Relaxed surfaces of Tb2Pd5Ge2 (C2/m)

Miller indices refer to the conventional cell with roughly a = 12.2 Å, b = 4.1 Å, c = 7.2 Å, beta = 115.5°. A slab's termination, or an adsorbate's site, needn't be the most stable one. Unless it was free, the lattice is the bulk crystal's, which may come from another functional.

A (11-2) slab (8 Ge, 20 Pd and 8 Tb atoms), relaxed in r2SCAN:
36
Lattice="6.431 0 0 0.9071 9.3592 0 0 0 25.2016" pbc="T T F"
Pd 3.351 8.44 7.78
Ge 1.928 1.502 7.98
Pd 4.419 5.702 8.221
Tb 5.608 2.928 8.403
Pd 7.327 9.351 8.638
Tb 1.669 6.425 8.845
Ge 5.397 7.837 8.944
Pd 2.848 3.619 9.089
Pd 3.918 0.929 9.373
Pd 1.302 1.618 10.454
Ge 0.818 4.087 10.632
Pd 3.309 8.159 10.669
Tb 4.529 5.489 10.974
Pd 5.243 2.519 11.224
Tb 6.9 8.893 11.528
Ge 3.279 0.952 11.812
Pd 1.747 6.204 11.8
Pd 2.775 3.427 12.123
Pd 6.602 4.093 13.079
Pd 1.199 1.316 13.402
Ge 6.098 6.569 13.39
Tb 3.385 7.986 13.674
Pd 4.134 5.001 13.977
Tb 4.849 2.032 14.228
Pd 6.976 8.721 14.533
Ge 2.129 3.433 14.57
Pd 1.644 5.902 14.748
Pd 5.459 6.592 15.829
Pd 6.53 3.902 16.112
Ge 4.888 9.043 16.257
Tb 1.277 1.096 16.357
Pd 2.958 7.529 16.564
Tb 3.77 4.593 16.799
Pd 4.958 1.818 16.98
Ge 1.019 6.018 17.221
Pd 6.934 8.439 17.422
